Relaxed structures from a DFT study of interstitial Pd at the coherent twin boundary on (111) in Ge (Fd-3m)

They can include metastable forms, forms that only their symmetry keeps from distorting, and reference structures, such as a clean host or a free molecule. Many lattices were held, and may come from another functional. Learned potentials proposed many of the starting structures, and made any amorphous part.

A periodic cell with the fault and a point defect at one site (240 Ge and 1 Pd atoms), relaxed in r2SCAN:
241
Lattice="12.0491 -6.9566 0 0 13.9131 0 0 0 32.8123" pbc="T T T"
Ge 3.984 -0.017 -0.001
Pd 0.709 12.001 1.336
Ge 6.068 -3.452 2.439
Ge 10.041 -3.464 2.447
Ge 8.043 0.021 2.449
Ge 2.052 3.504 2.439
Ge 6.048 3.478 2.449
Ge 10.098 3.512 2.429
Ge 4.028 6.95 2.447
Ge 12.006 -6.831 2.522
Ge 4.027 0.007 2.462
Ge 12.04 -0.015 2.455
Ge 8.015 6.958 2.456
Ge 2.096 10.333 2.522
Ge 8.05 -4.638 3.272
Ge 10.032 -1.156 3.273
Ge 2.054 -1.133 3.346
Ge 6.042 -1.138 3.271
Ge 4.044 2.324 3.271
Ge 8.076 2.344 3.257
Ge 0.03 2.42 3.295
Ge 2.016 5.813 3.272
Ge 6.023 5.788 3.273
Ge 10.031 5.834 3.29
Ge 0.026 9.249 3.29
Ge 4.12 9.251 3.295
Ge 8.034 -4.638 5.729
Ge 6.025 -1.157 5.728
Ge 10.036 -1.159 5.73
Ge 0.006 2.333 5.747
Ge 4.018 2.318 5.728
Ge 8.039 2.323 5.718
Ge 12.042 2.306 5.742
Ge 2.009 5.799 5.729
Ge 6.022 5.793 5.73
Ge 10.025 5.797 5.742
Ge 4.032 9.274 5.747
Ge 1.993 12.745 5.776
Ge 6.032 1.163 6.545
Ge 10.044 -5.793 6.552
Ge 4.021 -2.318 6.561
Ge 8.031 -2.319 6.552
Ge 2.011 1.164 6.561
Ge 10.034 1.156 6.561
Ge 4.015 4.637 6.552
Ge 8.026 4.634 6.561
Ge 12.029 4.627 6.56
Ge -0.001 4.651 6.563
Ge 2.014 8.117 6.552
Ge 6.035 8.108 6.563
Ge 10.046 -5.794 9.031
Ge 4.025 -2.319 9.037
Ge 8.035 -2.319 9.031
Ge 2.013 1.165 9.037
Ge 6.03 1.161 9.026
Ge 10.04 1.158 9.037
Ge 0.003 4.645 9.039
Ge 4.018 4.638 9.031
Ge 8.032 4.636 9.037
Ge 12.047 4.636 9.036
Ge 2.015 8.117 9.031
Ge 6.033 8.113 9.039
Ge 2.01 -1.159 9.85
Ge 8.038 -4.637 9.855
Ge 6.029 -1.157 9.854
Ge 10.04 -1.16 9.857
Ge 0.003 2.323 9.854
Ge 4.022 2.32 9.854
Ge 8.033 2.318 9.857
Ge 2.012 5.799 9.855
Ge 6.024 5.795 9.857
Ge 10.04 5.799 9.853
Ge 0.002 9.272 9.853
Ge 4.022 9.274 9.854
Ge 8.037 -4.638 12.309
Ge 2.011 -1.16 12.305
Ge 6.029 -1.158 12.308
Ge 10.043 -1.16 12.31
Ge 0.003 2.32 12.308
Ge 4.021 2.319 12.308
Ge 8.036 2.318 12.31
Ge 2.012 5.797 12.309
Ge 6.026 5.796 12.31
Ge 10.043 5.798 12.307
Ge 0.003 9.274 12.307
Ge 4.02 9.275 12.308
Ge 6.027 -3.478 13.122
Ge 10.043 -3.479 13.126
Ge 0.002 0 13.122
Ge 4.018 -0.001 13.123
Ge 8.035 0 13.126
Ge 2.011 3.477 13.123
Ge 6.027 3.477 13.126
Ge 10.044 3.478 13.122
Ge 0.002 6.955 13.124
Ge 4.019 6.956 13.126
Ge 8.034 6.956 13.124
Ge 2.011 10.434 13.123
Ge 6.026 -3.478 15.579
Ge 10.043 -3.479 15.582
Ge 0.002 0 15.58
Ge 4.018 -0.001 15.58
Ge 8.035 0 15.582
Ge 2.01 3.478 15.58
Ge 6.027 3.478 15.582
Ge 10.043 3.478 15.58
Ge 0.002 6.956 15.58
Ge 4.018 6.956 15.582
Ge 8.034 6.956 15.581
Ge 2.01 10.435 15.58
Ge 10.042 -5.798 16.397
Ge 4.017 -2.319 16.397
Ge 8.033 -2.319 16.396
Ge 2.009 1.159 16.397
Ge 6.025 1.158 16.397
Ge 10.042 1.159 16.397
Ge 0.001 4.637 16.397
Ge 4.017 4.637 16.396
Ge 8.034 4.637 16.397
Ge 2.009 8.116 16.397
Ge 6.025 8.116 16.397
Ge 0.001 11.594 16.397
Ge 10.04 -5.798 18.854
Ge 4.016 -2.319 18.854
Ge 8.033 -2.319 18.852
Ge 2.008 1.159 18.854
Ge 6.024 1.159 18.854
Ge 10.041 1.16 18.854
Ge 0 4.637 18.854
Ge 4.016 4.637 18.852
Ge 8.033 4.638 18.854
Ge 2.008 8.116 18.854
Ge 6.024 8.116 18.854
Ge 0 11.594 18.854
Ge 8.032 -4.637 19.669
Ge 12.048 -4.638 19.67
Ge 2.007 -1.16 19.67
Ge 6.024 -1.16 19.669
Ge 10.04 -1.16 19.668
Ge 4.016 2.319 19.669
Ge 8.032 2.318 19.669
Ge 2.008 5.796 19.669
Ge 6.023 5.797 19.668
Ge 10.04 5.797 19.671
Ge -0.001 9.275 19.671
Ge 4.015 9.275 19.669
Ge 8.031 -4.636 22.123
Ge 12.047 -4.638 22.124
Ge 2.008 -1.159 22.125
Ge 6.026 -1.16 22.122
Ge 10.04 -1.16 22.121
Ge 4.016 2.32 22.122
Ge 8.032 2.319 22.122
Ge 2.009 5.795 22.123
Ge 6.022 5.797 22.121
Ge 10.039 5.797 22.125
Ge -0.001 9.275 22.125
Ge 4.015 9.275 22.123
Ge 12.047 -6.957 22.946
Ge 10.039 -3.479 22.945
Ge 4.017 0.001 22.939
Ge 8.032 0 22.943
Ge 12.048 -0.004 22.939
Ge 2.006 3.476 22.944
Ge 6.024 3.479 22.943
Ge 10.038 3.477 22.944
Ge 4.014 6.956 22.944
Ge 8.028 6.958 22.939
Ge 2.007 10.434 22.945
Ge 6.021 10.435 22.944
Ge 10.037 -3.479 25.423
Ge 4.02 0.003 25.415
Ge 8.033 0 25.421
Ge 12.048 -0.008 25.415
Ge 2.005 3.473 25.421
Ge 6.023 3.479 25.421
Ge 10.036 3.476 25.422
Ge 4.012 6.954 25.422
Ge 8.024 6.961 25.415
Ge 12.046 6.956 25.424
Ge 2.006 10.433 25.423
Ge 6.018 10.436 25.422
Ge 8.027 -4.635 26.241
Ge 12.045 -4.638 26.246
Ge 2.014 -1.155 26.232
Ge 6.026 -1.157 26.24
Ge 10.04 -1.16 26.243
Ge 4.017 2.32 26.241
Ge 8.029 2.318 26.247
Ge 12.046 2.31 26.232
Ge 2.006 5.791 26.24
Ge 6.022 5.798 26.243
Ge 10.03 5.8 26.232
Ge 4.013 9.273 26.246
Ge 8.024 -4.633 28.695
Ge 12.043 -4.638 28.703
Ge 6.028 -1.157 28.694
Ge 10.041 -1.16 28.698
Ge 2.036 -1.142 28.684
Ge 4.019 2.322 28.695
Ge 8.026 2.316 28.704
Ge 12.047 2.303 28.684
Ge 2.007 5.789 28.694
Ge 6.023 5.8 28.698
Ge 10.024 5.806 28.684
Ge 4.011 9.273 28.702
Ge 0.013 11.603 29.418
Ge 4.029 -2.32 29.515
Ge 8.034 -2.315 29.517
Ge 12.048 -2.32 29.52
Ge 2.012 1.172 29.515
Ge 6.019 1.157 29.525
Ge 10.036 1.158 29.518
Ge 4.019 4.638 29.517
Ge 8.027 4.636 29.517
Ge 2.004 8.105 29.514
Ge 6.021 8.117 29.52
Ge 10.028 8.12 29.514
Ge 11.997 4.608 31.84
Ge 8.03 -2.317 31.977
Ge 12.039 -2.33 31.98
Ge 5.997 1.144 31.987
Ge 10.015 1.145 31.976
Ge 1.998 1.173 31.972
Ge 4.016 4.636 31.977
Ge 8.006 4.625 31.976
Ge 1.981 8.062 31.972
Ge 6.008 8.115 31.98
Ge 9.98 8.12 31.973
Ge 4.021 11.58 31.971
Ge 12.008 -6.887 32.752
Ge 6.032 -3.479 32.791
Ge 10.03 -3.479 32.799
Ge 8.012 -0.006 32.801
Ge 12.017 -0.017 32.808
Ge 2.011 3.486 32.792
Ge 6.008 3.464 32.801
Ge 10.023 3.469 32.763
Ge 4.009 6.949 32.799
Ge 8.001 6.939 32.808
Ge 2.048 10.366 32.751

A periodic cell with the fault and a point defect at one site (240 Ge and 1 Pd atoms), relaxed in r2SCAN:
241
Lattice="12.0491 -6.9566 0 0 13.9131 0 0 0 32.8123" pbc="T T T"
Ge 10.009 -3.497 -0.001
Ge 5.993 3.461 0.002
Ge 1.976 10.416 0
Pd 2.684 1.548 1.355
Ge 0.056 0.033 2.432
Ge 8.075 0.026 2.443
Ge 4.06 6.982 2.443
Ge 6.035 -3.485 2.451
Ge 10.021 -3.478 2.459
Ge 4.103 -0.103 2.526
Ge 6.033 3.483 2.465
Ge 10.05 3.498 2.453
Ge 1.963 3.606 2.526
Ge -0.001 6.97 2.451
Ge 8.054 6.955 2.453
Ge 1.998 10.418 2.459
Ge 12.037 -4.601 3.295
Ge 6.128 -1.185 3.301
Ge 10.057 -1.161 3.276
Ge 4.058 2.343 3.346
Ge 8.048 2.34 3.276
Ge 12.038 2.321 3.278
Ge 6.05 5.8 3.275
Ge 10.081 5.821 3.262
Ge 2.038 5.899 3.3
Ge 4.023 9.291 3.276
Ge 8.029 9.265 3.277
Ge 2.033 12.725 3.295
Ge 12.033 -4.638 5.747
Ge 10.041 -1.161 5.734
Ge 8.031 2.32 5.732
Ge 12.043 2.318 5.735
Ge 6.025 5.795 5.732
Ge 10.046 5.8 5.723
Ge 4.016 9.276 5.734
Ge 8.029 9.27 5.734
Ge 1.999 12.74 5.747
Ge 6.039 -1.162 5.753
Ge 4 2.309 5.777
Ge 2.013 5.81 5.752
Ge 8.038 4.641 6.549
Ge 4.02 -2.319 6.557
Ge 8.042 -2.328 6.567
Ge 1.988 1.148 6.564
Ge 6.028 1.16 6.565
Ge 10.038 1.158 6.557
Ge 0.002 4.641 6.557
Ge 4.019 4.64 6.564
Ge 12.04 4.632 6.566
Ge 2.006 8.128 6.567
Ge 6.022 8.114 6.556
Ge 10.032 8.111 6.566
Ge 4.02 -2.318 9.036
Ge 8.039 -2.323 9.043
Ge 2.004 1.156 9.041
Ge 6.03 1.159 9.041
Ge 10.04 1.158 9.035
Ge 0.003 4.64 9.036
Ge 4.019 4.642 9.041
Ge 8.036 4.639 9.03
Ge 12.046 4.635 9.042
Ge 2.008 8.122 9.043
Ge 6.023 8.115 9.035
Ge 10.038 8.113 9.042
Ge 12.046 -4.637 9.857
Ge 6.028 -1.161 9.858
Ge 10.043 -1.16 9.86
Ge 4.016 2.318 9.854
Ge 8.035 2.321 9.858
Ge 12.045 2.317 9.861
Ge 2.008 5.8 9.858
Ge 6.028 5.797 9.858
Ge 10.039 5.795 9.862
Ge 4.018 9.277 9.86
Ge 8.03 9.272 9.861
Ge 2.008 12.749 9.858
Ge 12.047 -4.638 12.312
Ge 6.024 -1.161 12.312
Ge 10.041 -1.16 12.313
Ge 4.015 2.317 12.309
Ge 8.034 2.319 12.312
Ge 12.047 2.317 12.315
Ge 2.007 5.797 12.312
Ge 6.026 5.796 12.311
Ge 10.039 5.795 12.315
Ge 4.016 9.275 12.313
Ge 8.031 9.273 12.315
Ge 2.008 12.751 12.312
Ge 10.039 -3.48 13.129
Ge 4.015 -0.002 13.127
Ge 8.031 -0.001 13.127
Ge 2.007 3.477 13.126
Ge 6.023 3.476 13.126
Ge 10.04 3.477 13.132
Ge -0.001 6.954 13.13
Ge 4.016 6.955 13.127
Ge 8.031 6.955 13.131
Ge 2.006 10.432 13.129
Ge 6.023 10.433 13.13
Ge -0.001 13.911 13.127
Ge 10.038 -3.481 15.585
Ge 4.014 -0.003 15.584
Ge 8.03 -0.002 15.584
Ge 12.047 -0.003 15.586
Ge 2.006 3.476 15.584
Ge 6.022 3.476 15.583
Ge 10.039 3.476 15.587
Ge 4.014 6.954 15.583
Ge 8.031 6.954 15.587
Ge 12.047 6.954 15.584
Ge 2.006 10.432 15.585
Ge 6.022 10.433 15.586
Ge 8.029 -2.321 16.401
Ge 12.046 -2.323 16.401
Ge 2.005 1.156 16.401
Ge 6.021 1.156 16.401
Ge 10.038 1.156 16.401
Ge 4.013 4.635 16.4
Ge 8.029 4.635 16.402
Ge 12.046 4.635 16.402
Ge 2.005 8.112 16.401
Ge 6.021 8.113 16.4
Ge 10.038 8.113 16.402
Ge 4.013 11.591 16.401
Ge 8.029 -2.322 18.858
Ge 12.045 -2.322 18.858
Ge 2.004 1.156 18.858
Ge 6.021 1.156 18.857
Ge 10.037 1.156 18.856
Ge 4.013 4.635 18.857
Ge 8.028 4.634 18.858
Ge 12.045 4.635 18.859
Ge 2.005 8.113 18.858
Ge 6.02 8.113 18.856
Ge 10.037 8.113 18.859
Ge 4.012 11.591 18.858
Ge 12.045 -4.641 19.675
Ge 6.019 -1.163 19.673
Ge 10.036 -1.162 19.673
Ge 4.011 2.315 19.674
Ge 8.029 2.315 19.673
Ge 12.044 2.315 19.672
Ge 2.003 5.793 19.673
Ge 6.019 5.794 19.673
Ge 10.035 5.793 19.673
Ge 4.012 9.271 19.673
Ge 8.027 9.272 19.672
Ge 2.003 12.751 19.675
Ge 12.045 -4.641 22.129
Ge 6.02 -1.162 22.127
Ge 10.036 -1.161 22.127
Ge 4.013 2.316 22.128
Ge 8.03 2.315 22.126
Ge 12.044 2.315 22.126
Ge 2.004 5.794 22.127
Ge 6.021 5.796 22.126
Ge 10.036 5.794 22.127
Ge 4.013 9.271 22.127
Ge 8.027 9.273 22.126
Ge 2.004 12.75 22.129
Ge 10.033 -3.48 22.943
Ge 4.012 -0.003 22.949
Ge 8.026 -0.003 22.948
Ge 12.044 -0.004 22.948
Ge 2.004 3.475 22.949
Ge 6.022 3.476 22.943
Ge 10.037 3.475 22.948
Ge 4.011 6.952 22.948
Ge 8.028 6.954 22.948
Ge 12.043 6.952 22.948
Ge 2.003 10.428 22.943
Ge 6.019 10.432 22.949
Ge 10.031 -3.477 25.418
Ge 4.012 -0.004 25.427
Ge 8.025 -0.002 25.425
Ge 12.043 -0.004 25.426
Ge 2.003 3.476 25.427
Ge 6.026 3.48 25.418
Ge 10.038 3.476 25.425
Ge 4.011 6.95 25.425
Ge 8.029 6.956 25.425
Ge 12.042 6.952 25.426
Ge 2.004 10.425 25.418
Ge 6.018 10.431 25.426
Ge 12.038 -4.637 26.236
Ge 10.033 -1.16 26.245
Ge 4.021 2.321 26.237
Ge 8.031 2.318 26.245
Ge 12.046 2.315 26.247
Ge 2.002 5.795 26.25
Ge 6.023 5.797 26.245
Ge 4.011 9.268 26.244
Ge 8.028 9.275 26.246
Ge 2.003 12.743 26.236
Ge 6.019 -1.163 26.25
Ge 10.035 5.794 26.25
Ge 12.031 -4.631 28.688
Ge 6.018 -1.164 28.707
Ge 10.031 -1.157 28.699
Ge 4.042 2.334 28.688
Ge 8.034 2.319 28.699
Ge 12.047 2.316 28.702
Ge 2 5.794 28.706
Ge 6.025 5.799 28.699
Ge 10.032 5.792 28.707
Ge 4.013 9.266 28.698
Ge 8.029 9.276 28.702
Ge 2.004 12.735 28.688
Ge 2.019 1.166 29.423
Ge 8.028 -2.32 29.524
Ge 12.035 -2.317 29.519
Ge 6.034 1.156 29.52
Ge 10.039 1.16 29.521
Ge 4.018 4.649 29.52
Ge 8.024 4.633 29.529
Ge 12.042 4.633 29.521
Ge 2.004 8.113 29.524
Ge 6.024 8.115 29.521
Ge 10.034 8.112 29.521
Ge 4.01 11.581 29.519
Ge 1.952 1.128 31.845
Ge 8.015 -2.322 31.984
Ge 11.989 -2.317 31.977
Ge 6.027 1.145 31.976
Ge 10.037 1.159 31.981
Ge 4.004 4.648 31.976
Ge 8.004 4.621 31.991
Ge 12.021 4.619 31.98
Ge 1.996 8.103 31.984
Ge 6.022 8.114 31.98
Ge 10.011 8.101 31.98
Ge 3.987 11.542 31.977
Ge 4.054 -0.067 32.758
Ge 8.038 -0.002 32.796
Ge 12.037 -0.004 32.803
Ge 1.969 3.544 32.759
Ge 10.018 3.47 32.806
Ge 8.014 6.941 32.805
Ge 12.027 6.944 32.767
Ge 4.017 6.963 32.796
Ge 6.015 10.426 32.803

A periodic cell with the fault and a point defect at one site (240 Ge and 1 Pd atoms), relaxed in r2SCAN:
241
Lattice="12.0491 -6.9566 0 0 13.9131 0 0 0 32.8123" pbc="T T T"
Ge 10.036 -3.477 2.435
Ge 4.021 0 2.435
Ge 8.033 -0.002 2.444
Ge 2.012 3.479 2.436
Ge 6.026 3.478 2.441
Ge 10.04 3.47 2.434
Ge 0 6.952 2.441
Ge 4.016 6.955 2.444
Ge 8.027 6.957 2.434
Ge 2.009 10.427 2.435
Ge 6.022 10.435 2.441
Ge -0.001 13.911 2.434
Ge 0 2.323 3.236
Ge 10.036 5.792 3.235
Ge 2.014 12.749 3.235
Ge 6.025 -1.16 3.262
Ge 10.041 -1.161 3.262
Ge 4.018 2.318 3.258
Ge 8.033 2.317 3.262
Ge 2.009 5.796 3.262
Ge 6.025 5.796 3.262
Ge 0 9.272 3.257
Ge 4.017 9.274 3.262
Ge 8.031 9.275 3.257
Ge 12.047 -4.623 5.689
Ge 6.023 -1.161 5.719
Ge 10.041 -1.164 5.719
Ge 4.035 2.328 5.715
Ge 8.031 2.316 5.719
Ge 12.047 2.29 5.715
Ge 2.007 5.793 5.719
Ge 6.024 5.794 5.719
Ge 10.023 5.784 5.687
Ge 4.014 9.273 5.719
Ge 8.009 9.286 5.714
Ge 2.024 12.739 5.687
Ge 8.032 -2.314 6.544
Ge 2.019 1.161 6.515
Ge 6.029 1.155 6.544
Ge 10.035 1.153 6.544
Ge 0.001 4.639 6.544
Ge 4.017 4.642 6.544
Ge 8.029 4.633 6.544
Ge 2.013 8.11 6.544
Ge 6.018 8.111 6.544
Ge 10.027 8.12 6.514
Ge 0 11.578 6.514
Ge 4.021 11.59 6.544
Pd 12.045 6.954 7.779
Ge 4.021 -2.323 9.025
Ge 8.032 -2.314 9.024
Ge 6.029 1.156 9.024
Ge 10.035 1.154 9.024
Ge 0 4.64 9.025
Ge 4.017 4.642 9.024
Ge 8.028 4.633 9.025
Ge 2.013 8.111 9.024
Ge 6.018 8.111 9.024
Ge 2.017 1.161 9.055
Ge 10.028 8.12 9.055
Ge 0 11.58 9.055
Ge 6.023 -1.16 9.85
Ge 10.041 -1.163 9.849
Ge 8.031 2.316 9.849
Ge 2.007 5.794 9.85
Ge 6.024 5.795 9.85
Ge 4.015 9.274 9.849
Ge 12.046 -4.622 9.88
Ge 4.034 2.328 9.854
Ge 12.047 2.292 9.854
Ge 10.023 5.785 9.882
Ge 8.01 9.286 9.854
Ge 2.024 12.74 9.882
Ge 8.03 -4.637 12.312
Ge 2.014 -1.163 12.335
Ge 6.024 -1.159 12.307
Ge 10.041 -1.16 12.306
Ge 0 2.324 12.333
Ge 4.018 2.32 12.311
Ge 8.033 2.318 12.306
Ge 2.009 5.796 12.307
Ge 6.025 5.798 12.307
Ge 10.035 5.793 12.334
Ge 0 9.273 12.311
Ge 4.016 9.275 12.306
Ge 6.021 -3.477 13.127
Ge 10.036 -3.476 13.133
Ge 0 -0.001 13.135
Ge 4.021 0.002 13.134
Ge 8.032 -0.001 13.124
Ge 2.012 3.481 13.134
Ge 6.027 3.479 13.127
Ge 10.04 3.471 13.134
Ge 0 6.953 13.127
Ge 4.016 6.956 13.124
Ge 8.027 6.959 13.134
Ge 2.008 10.428 13.134
Ge 6.023 -3.476 15.585
Ge 10.038 -3.475 15.589
Ge 0.001 0.001 15.59
Ge 4.021 0.003 15.59
Ge 8.033 0.001 15.583
Ge 2.013 3.482 15.59
Ge 6.027 3.48 15.585
Ge 10.041 3.475 15.59
Ge 0.001 6.956 15.585
Ge 4.017 6.957 15.583
Ge 8.029 6.96 15.59
Ge 2.009 10.431 15.59
Ge 10.039 -5.796 16.404
Ge 4.015 -2.318 16.404
Ge 8.03 -2.317 16.405
Ge 2.01 1.161 16.404
Ge 6.028 1.162 16.405
Ge 10.041 1.157 16.405
Ge 0 4.637 16.403
Ge 4.019 4.64 16.405
Ge 8.033 4.639 16.404
Ge 2.008 8.113 16.405
Ge 6.022 8.118 16.405
Ge 0 11.593 16.404
Ge 10.041 -5.795 18.86
Ge 4.017 -2.317 18.861
Ge 8.032 -2.316 18.861
Ge 2.01 1.162 18.86
Ge 6.028 1.162 18.862
Ge 10.042 1.159 18.861
Ge 0.001 4.639 18.86
Ge 4.019 4.641 18.861
Ge 8.034 4.64 18.861
Ge 2.009 8.116 18.861
Ge 6.024 8.119 18.861
Ge 0.001 11.595 18.86
Ge 8.032 -4.636 19.676
Ge 2.008 -1.158 19.676
Ge 6.024 -1.157 19.678
Ge 10.041 -1.159 19.678
Ge 0 2.32 19.676
Ge 4.018 2.321 19.676
Ge 8.035 2.321 19.678
Ge 2.009 5.797 19.678
Ge 6.026 5.8 19.678
Ge 10.041 5.799 19.676
Ge 0 9.276 19.676
Ge 4.015 9.277 19.678
Ge 8.034 -4.635 22.13
Ge 2.01 -1.156 22.13
Ge 6.026 -1.156 22.131
Ge 10.043 -1.157 22.131
Ge 0.002 2.322 22.13
Ge 4.019 2.322 22.13
Ge 8.036 2.322 22.132
Ge 2.01 5.799 22.131
Ge 6.027 5.801 22.131
Ge 10.043 5.8 22.13
Ge 0.002 9.278 22.13
Ge 4.018 9.279 22.131
Ge 6.025 -3.476 22.951
Ge 10.042 -3.477 22.951
Ge 0.001 0.002 22.95
Ge 4.017 0.003 22.951
Ge 8.034 0.002 22.951
Ge 2.009 3.48 22.951
Ge 6.026 3.481 22.951
Ge 10.043 3.481 22.951
Ge 0.001 6.959 22.951
Ge 4.017 6.959 22.951
Ge 8.034 6.959 22.951
Ge 2.009 10.438 22.951
Ge 6.025 -3.476 25.428
Ge 10.042 -3.476 25.428
Ge 0.001 0.002 25.428
Ge 4.017 0.003 25.428
Ge 8.033 0.002 25.428
Ge 2.009 3.48 25.428
Ge 6.026 3.481 25.428
Ge 10.043 3.481 25.428
Ge 0.001 6.958 25.428
Ge 4.017 6.959 25.428
Ge 8.034 6.959 25.428
Ge 2.008 10.437 25.428
Ge 8.034 -4.635 26.249
Ge 2.009 -1.156 26.249
Ge 6.026 -1.156 26.248
Ge 10.042 -1.157 26.248
Ge 0.002 2.321 26.249
Ge 4.018 2.322 26.249
Ge 8.035 2.322 26.248
Ge 2.01 5.799 26.248
Ge 6.027 5.8 26.248
Ge 10.043 5.8 26.249
Ge 0.002 9.278 26.249
Ge 4.017 9.279 26.248
Ge 8.032 -4.636 28.703
Ge 2.008 -1.158 28.703
Ge 6.024 -1.158 28.702
Ge 10.041 -1.16 28.702
Ge 0 2.319 28.703
Ge 4.018 2.32 28.704
Ge 8.034 2.32 28.702
Ge 2.009 5.797 28.702
Ge 6.026 5.799 28.702
Ge 10.042 5.798 28.703
Ge 0 9.275 28.703
Ge 4.016 9.277 28.702
Ge 10.041 -5.795 29.519
Ge 4.017 -2.317 29.519
Ge 8.032 -2.317 29.518
Ge 2.01 1.161 29.52
Ge 6.027 1.161 29.519
Ge 10.042 1.159 29.518
Ge 0.001 4.639 29.52
Ge 4.019 4.64 29.519
Ge 8.034 4.639 29.519
Ge 2.009 8.115 29.518
Ge 6.024 8.118 29.518
Ge 0.001 11.595 29.519
Ge 10.039 -5.797 31.976
Ge 4.015 -2.319 31.976
Ge 8.03 -2.318 31.975
Ge 2.01 1.16 31.977
Ge 6.028 1.16 31.975
Ge 10.041 1.155 31.975
Ge 0 4.635 31.977
Ge 4.019 4.639 31.975
Ge 8.034 4.637 31.976
Ge 2.008 8.112 31.975
Ge 6.022 8.117 31.975
Ge 0 11.592 31.976
Ge 6.023 -3.478 32.795
Ge 10.038 -3.477 32.791
Ge 0.001 0 32.791
Ge 4.021 0.002 32.791
Ge 8.033 0 32.797
Ge 2.012 3.48 32.791
Ge 6.027 3.479 32.795
Ge 10.041 3.473 32.79
Ge 0.001 6.954 32.795
Ge 4.017 6.956 32.797
Ge 8.029 6.958 32.791
Ge 2.009 10.43 32.791
